Relaxed structures: I4/mmm In(101) on I4/mmm Gd2BiO2(101)

11 cells of In(101) on 4 of Gd2BiO2(101), with [31-3] along [13-1]; the film is strained by +3.8% and +0.4% in the plane and −3.3% along its normal. The learned potential PET-MAD placed the film on the substrate, for up to three pairs of terminations. DFT then relaxed up to 6 Å on each side of the interface, with the rest of the substrate held and the rest of the film rigid, and the same atoms of each slab alone.

The interface (Bi16Gd32In55O32), relaxed in r2SCAN+rVV10:
135
Lattice="-5.8231 7.029 0 -9.7052 -7.029 0 0 0 40.32" pbc="T T F"
Bi -9.711 -3.039 7.362
Bi -5.829 -3.039 7.362
Bi -7.77 3.99 7.362
Bi -3.888 3.99 7.362
O -9.709 -6.624 7.505
O -11.65 0.404 7.505
O -7.768 0.405 7.505
O -3.886 0.405 7.505
Gd -13.594 1.353 7.781
Gd -9.711 1.353 7.781
Gd -5.829 1.353 7.781
Gd -1.947 1.353 7.781
Gd -11.65 -1.055 9.13
Gd -7.768 -1.055 9.13
Gd -3.886 -1.055 9.13
Gd -5.827 5.974 9.13
O -13.591 0.004 9.462
O -9.709 0.004 9.462
O -5.826 0.004 9.462
O -1.944 0.004 9.462
Bi -9.701 -3.853 10.357
Bi -5.819 -3.853 10.357
Bi -7.76 3.176 10.357
Bi -3.878 3.176 10.357
O -11.648 -0.557 11.314
O -7.766 -0.557 11.314
O -3.884 -0.557 11.314
O -5.825 6.472 11.314
Gd -13.591 0.499 11.637
Gd -9.709 0.499 11.637
Gd -5.827 0.499 11.637
Gd -1.944 0.499 11.637
Gd -11.646 -2.186 12.835
Gd -7.764 -2.186 12.835
Gd -3.882 -2.186 12.835
Gd -5.823 4.843 12.835
O -13.587 -1.102 13.146
O -9.705 -1.102 13.146
O -5.823 -1.102 13.146
O -1.941 -1.102 13.146
Bi -9.705 -4.885 14.079
Bi -11.646 2.144 14.079
Bi -7.764 2.144 14.079
Bi -3.882 2.144 14.079
O -11.646 -1.638 15.012
O -7.764 -1.638 15.012
O -3.882 -1.638 15.012
O -5.823 5.391 15.012
Gd -13.587 -0.555 15.323
Gd -9.705 -0.555 15.323
Gd -5.823 -0.555 15.323
Gd -1.941 -0.555 15.323
Gd -11.647 -3.292 16.525
Gd -7.772 -3.331 16.471
Gd -9.705 3.702 16.486
Gd -5.819 3.743 16.547
O -5.824 -2.256 16.842
O -13.591 -2.205 16.898
O -9.7 -2.224 16.861
O -7.77 4.798 16.872
Bi -9.919 -6.075 17.927
Bi -11.566 0.925 17.909
Bi -7.516 0.953 18.032
Bi -4.01 0.958 18.061
O -11.648 -2.763 18.746
O -7.773 -2.844 18.683
O -9.705 4.204 18.703
O -5.818 4.291 18.789
Gd -5.836 -1.79 19.011
Gd -9.683 -1.744 19.038
Gd -7.791 5.313 19.034
Gd -13.574 -1.66 19.063
Gd -7.775 -4.559 20.052
Gd -9.712 2.536 20.141
Gd -11.65 -4.41 20.212
Gd -5.801 2.73 20.359
O -5.85 -3.512 20.516
O -9.668 -3.471 20.573
O -7.815 3.645 20.613
O -3.84 3.742 20.669
In -7.892 -0.044 21.563
In -3.976 0.053 21.581
In -11.299 -0.131 21.675
In -5.965 6.852 21.789
In -5.869 -2.381 22.493
In -9.202 -2.584 22.641
In -8.336 4.631 22.572
In -12.778 -2.537 22.775
In -7.64 -5.446 23.2
In -1.945 1.663 23.446
In -6.109 1.468 23.456
In -10.119 1.974 23.56
In -5.717 4.62 24.105
In -8.704 -0.329 25.027
In -5.701 -0.919 25.201
In -11.877 -0.602 25.183
In -9.309 -6.656 25.338
In -2.695 -0.725 25.293
In -10.173 -3.454 25.428
In -6.595 -3.904 25.519
In -4.008 2.497 25.526
In -8.014 3.012 25.474
In -8.639 -4.571 27.96
In -11.992 -3.932 27.96
In -6.522 -2.015 27.96
In -9.875 -1.376 27.96
In -13.227 -0.737 27.96
In -1.052 -0.098 27.96
In -4.404 0.541 27.96
In -7.757 1.18 27.96
In -11.11 1.819 27.96
In -5.64 3.736 27.96
In -8.992 4.375 27.96
In -10.487 -5.195 30.505
In -5.016 -3.278 30.505
In -8.369 -2.639 30.505
In -11.722 -2 30.505
In -2.899 -0.722 30.505
In -6.252 -0.083 30.505
In -9.604 0.556 30.505
In -12.957 1.195 30.505
In -4.134 2.473 30.505
In -7.487 3.112 30.505
In -5.369 5.668 30.505
In -8.982 -6.446 33.15
In -6.864 -3.89 33.15
In -10.217 -3.251 33.15
In -4.747 -1.334 33.15
In -8.099 -0.695 33.15
In -11.452 -0.056 33.15
In -2.629 1.222 33.15
In -5.982 1.861 33.15
In -9.334 2.5 33.15
In -3.864 4.417 33.15
In -7.217 5.056 33.15

The strained slab of I4/mmm In(101) alone (In55), relaxed in r2SCAN+rVV10:
55
Lattice="-5.8231 7.029 0 -9.7052 -7.029 0 0 0 24" pbc="T T F"
In -10.489 -5.276 6.731
In -5.019 -3.359 6.731
In -8.372 -2.72 6.731
In -11.724 -2.081 6.731
In -2.901 -0.803 6.731
In -6.254 -0.164 6.731
In -9.607 0.475 6.731
In -12.96 1.114 6.731
In -4.137 2.392 6.731
In -7.489 3.031 6.731
In -5.372 5.587 6.731
In -9.102 -6.517 9.377
In -6.984 -3.961 9.377
In -10.337 -3.322 9.377
In -4.867 -1.405 9.377
In -8.22 -0.766 9.377
In -11.572 -0.127 9.377
In -2.749 1.151 9.377
In -6.102 1.79 9.377
In -9.455 2.429 9.377
In -3.985 4.346 9.377
In -7.337 4.985 9.377
In -8.77 -4.52 11.994
In -12.123 -3.881 11.994
In -6.652 -1.964 11.994
In -10.005 -1.325 11.994
In -13.358 -0.686 11.994
In -1.182 -0.047 11.994
In -4.535 0.592 11.994
In -7.888 1.231 11.994
In -11.24 1.87 11.994
In -5.77 3.787 11.994
In -9.123 4.426 11.994
In -10.617 -5.145 14.539
In -5.147 -3.228 14.539
In -8.499 -2.589 14.539
In -11.852 -1.95 14.539
In -3.029 -0.672 14.539
In -6.382 -0.033 14.539
In -9.735 0.606 14.539
In -13.087 1.245 14.539
In -4.264 2.523 14.539
In -7.617 3.162 14.539
In -5.5 5.718 14.539
In -9.112 -6.395 17.184
In -6.994 -3.839 17.184
In -10.347 -3.2 17.184
In -4.877 -1.283 17.184
In -8.229 -0.644 17.184
In -11.582 -0.005 17.184
In -2.759 1.273 17.184
In -6.112 1.912 17.184
In -9.465 2.551 17.184
In -3.994 4.468 17.184
In -7.347 5.107 17.184

The interface (Bi16Gd32In55O32), relaxed in r2SCAN+rVV10:
135
Lattice="-5.8231 7.029 0 -9.7052 -7.029 0 0 0 40.32" pbc="T T F"
Gd -11.645 -1.586 7.134
Gd -7.762 -1.586 7.134
Gd -3.88 -1.586 7.134
O -13.588 -0.635 7.068
O -9.705 -0.635 7.068
O -5.823 -0.635 7.068
O -1.941 -0.634 7.068
Gd -5.821 5.443 7.134
Bi -9.71 -4.077 8.419
Bi -5.828 -4.077 8.419
Bi -7.769 2.952 8.419
Bi -3.887 2.952 8.419
O -11.647 -0.728 9.039
O -7.765 -0.728 9.039
O -3.883 -0.728 9.039
O -5.824 6.301 9.039
Gd -13.59 0.32 9.193
Gd -9.707 0.32 9.193
Gd -5.825 0.32 9.193
Gd -1.943 0.32 9.193
Gd -11.647 -2.233 10.695
Gd -7.765 -2.233 10.695
Gd -3.883 -2.233 10.695
Gd -5.824 4.796 10.695
O -13.588 -1.104 10.903
O -9.706 -1.104 10.903
O -5.824 -1.104 10.903
O -1.942 -1.104 10.903
Bi -9.705 -4.885 11.838
Bi -11.646 2.144 11.838
Bi -7.764 2.144 11.838
Bi -3.882 2.144 11.838
O -11.646 -1.638 12.771
O -7.764 -1.638 12.771
O -3.882 -1.638 12.771
O -5.823 5.391 12.771
Gd -13.587 -0.555 13.082
Gd -9.705 -0.555 13.082
Gd -5.823 -0.555 13.082
Gd -1.941 -0.555 13.082
Gd -11.646 -3.258 14.325
Gd -7.764 -3.258 14.325
Gd -9.705 3.771 14.325
Gd -5.823 3.771 14.325
O -13.587 -2.174 14.637
O -9.705 -2.174 14.637
O -5.823 -2.174 14.637
O -7.764 4.854 14.637
Bi -9.675 -5.888 15.406
Bi -11.647 1.132 15.448
Bi -7.822 1.13 15.483
Bi -3.882 1.135 15.454
O -11.645 -2.725 16.519
O -7.758 -2.726 16.521
O -3.888 -2.672 16.514
O -5.826 4.353 16.506
Gd -13.575 -1.573 16.769
Gd -9.699 -1.621 16.788
Gd -5.835 -1.57 16.778
Gd -7.771 5.497 16.756
Gd -11.663 -4.285 18.163
Gd -7.739 -4.272 18.179
Gd -5.843 2.83 18.173
Gd -9.696 2.852 18.202
O -9.697 -3.218 18.39
O -5.826 -3.132 18.415
O -7.77 3.943 18.388
O -3.883 3.878 18.377
Bi -9.602 -6.871 19.08
Bi -4.066 0.186 19.132
Bi -11.4 0.15 19.202
Bi -7.895 0.164 19.173
O -11.678 -3.51 20.344
O -7.739 -3.532 20.38
Gd -9.702 -2.452 20.445
Gd -13.591 -2.319 20.399
O -9.683 3.636 20.394
O -5.846 3.624 20.359
Gd -7.766 4.81 20.394
Gd -5.829 -2.35 20.466
In -9.63 -6.772 22.178
In -4.029 0.095 22.287
In -8.069 -0.046 22.411
In -11.431 0.098 22.421
In -6.002 2.427 22.372
In -2.096 2.406 22.375
In -7.601 -4.586 22.489
In -9.472 2.719 22.593
In -9.921 -2.578 23.643
In -4.027 4.77 23.607
In -7.403 5.162 23.62
In -5.902 -2.226 23.838
In -6.935 0.28 25.308
In -3.791 0.488 25.369
In -0.466 0.479 25.483
In -10.985 2.091 25.476
In -5.82 3.109 25.646
In -8.191 -4.058 25.738
In -12.02 -3.814 25.722
In -12.957 -0.315 25.701
In -9.711 -0.735 25.853
In -9.093 4.512 25.894
In -10.415 -4.766 28.286
In -4.945 -2.849 28.286
In -8.298 -2.21 28.286
In -11.65 -1.571 28.286
In -2.828 -0.293 28.286
In -6.18 0.346 28.286
In -9.533 0.985 28.286
In -12.886 1.624 28.286
In -4.063 2.902 28.286
In -7.415 3.541 28.286
In -5.298 6.097 28.286
In -8.91 -6.029 30.83
In -6.792 -3.473 30.83
In -10.145 -2.834 30.83
In -13.498 -2.195 30.83
In -4.675 -0.917 30.83
In -8.027 -0.278 30.83
In -11.38 0.361 30.83
In -2.557 1.639 30.83
In -5.91 2.278 30.83
In -9.263 2.917 30.83
In -7.145 5.473 30.83
In -8.64 -4.085 33.475
In -11.992 -3.446 33.475
In -3.17 -2.168 33.475
In -6.522 -1.529 33.475
In -9.875 -0.89 33.475
In -13.228 -0.251 33.475
In -1.052 0.388 33.475
In -4.405 1.027 33.475
In -7.757 1.666 33.475
In -11.11 2.305 33.475
In -5.64 4.222 33.475

The interface (Bi16Gd32In55O32), relaxed in r2SCAN+rVV10:
135
Lattice="-5.8231 7.029 0 -9.7052 -7.029 0 0 0 40.32" pbc="T T F"
O -9.709 -6.396 6.984
O -11.65 0.633 6.984
O -7.768 0.633 6.984
O -3.886 0.632 6.984
Gd -7.768 -5.473 7.433
Gd -9.709 1.556 7.433
Gd -5.827 1.556 7.433
Gd -1.945 1.556 7.433
Gd -11.649 -0.977 8.607
Gd -7.767 -0.977 8.607
Gd -3.885 -0.977 8.607
Gd -5.826 6.052 8.607
O -13.591 0.037 8.881
O -9.709 0.037 8.881
O -5.827 0.037 8.881
O -1.945 0.037 8.881
Bi -9.721 -3.657 9.493
Bi -5.839 -3.657 9.493
Bi -7.78 3.372 9.493
Bi -3.898 3.372 9.493
O -11.648 -0.486 10.721
O -7.766 -0.486 10.721
O -3.884 -0.486 10.721
O -5.825 6.543 10.721
Gd -13.59 0.564 11.123
Gd -9.708 0.564 11.123
Gd -5.826 0.564 11.123
Gd -1.944 0.564 11.123
Gd -11.646 -2.186 12.233
Gd -7.764 -2.186 12.233
Gd -3.882 -2.186 12.233
Gd -5.823 4.843 12.233
O -13.587 -1.102 12.545
O -9.705 -1.102 12.545
O -5.823 -1.102 12.545
O -1.941 -1.102 12.545
Bi -9.705 -4.885 13.478
Bi -11.646 2.144 13.478
Bi -7.764 2.144 13.478
Bi -3.882 2.144 13.478
O -11.646 -1.638 14.41
O -7.764 -1.638 14.41
O -3.882 -1.638 14.41
O -5.823 5.391 14.41
Gd -13.587 -0.555 14.722
Gd -9.705 -0.555 14.722
Gd -5.823 -0.555 14.722
Gd -1.941 -0.555 14.722
Gd -11.649 -3.289 15.944
Gd -7.77 -3.313 15.916
Gd -9.709 3.724 15.932
Gd -5.822 3.749 15.972
O -5.832 -2.217 16.247
O -13.586 -2.186 16.27
O -9.701 -2.208 16.258
O -7.771 4.824 16.261
Bi -9.758 -5.978 17.289
Bi -11.656 1.036 17.288
Bi -7.747 1.057 17.259
Bi -3.867 1.075 17.264
O -11.644 -2.76 18.135
O -7.772 -2.84 18.121
O -3.904 -2.79 18.119
O -5.815 4.307 18.16
Gd -5.848 -1.745 18.449
Gd -9.682 -1.712 18.457
Gd -13.574 -1.628 18.453
Gd -7.802 5.367 18.451
Gd -7.772 -4.375 19.694
Gd -11.676 -4.263 19.734
Gd -9.664 2.764 19.75
Gd -5.858 2.926 19.878
O -9.689 -3.276 20.134
O -5.847 -3.296 20.141
O -7.81 3.861 20.076
O -3.848 3.907 20.162
Bi -7.679 0.203 20.35
Bi -4.046 0.234 20.381
Bi -11.548 0.104 20.515
Bi -0.126 0.136 20.576
In -13.107 -2.364 22.35
In -5.92 -3.366 22.483
In -9.568 -2.981 22.47
In -6.487 5.137 22.941
In -13.698 1.244 22.952
In -1.979 1.657 23.06
In -3.696 -1.135 23.186
In -5.395 2.03 23.231
In -8.686 2.744 23.158
In -7.067 -0.695 23.316
In -10.241 -0.076 23.327
In -14.02 -0.957 25.394
In -9.569 -4.864 25.587
In -11.889 1.526 25.597
In -10.869 -1.878 25.723
In -1.802 -0.303 25.687
In -3.36 2.859 25.679
In -4.175 -2.989 25.764
In -7.521 -2.51 25.756
In -5.157 0.157 25.808
In -8.47 0.865 25.798
In -6.615 3.559 25.758
In -9.767 -6.946 28.357
In -7.65 -4.39 28.357
In -11.002 -3.751 28.357
In -5.532 -1.834 28.357
In -8.885 -1.195 28.357
In -12.238 -0.556 28.357
In -3.415 0.722 28.357
In -6.767 1.361 28.357
In -10.12 2 28.357
In -4.65 3.917 28.357
In -8.003 4.556 28.357
In -5.803 -3.766 30.902
In -9.155 -3.127 30.902
In -12.508 -2.488 30.902
In -3.685 -1.21 30.902
In -7.038 -0.571 30.902
In -10.39 0.068 30.902
In -13.743 0.707 30.902
In -1.567 1.346 30.902
In -4.92 1.985 30.902
In -8.273 2.624 30.902
In -6.155 5.18 30.902
In -9.425 -5.071 33.547
In -7.308 -2.515 33.547
In -10.66 -1.876 33.547
In -14.013 -1.237 33.547
In -1.837 -0.598 33.547
In -5.19 0.041 33.547
In -8.543 0.68 33.547
In -11.896 1.319 33.547
In -3.073 2.597 33.547
In -6.425 3.236 33.547
In -9.778 3.875 33.547
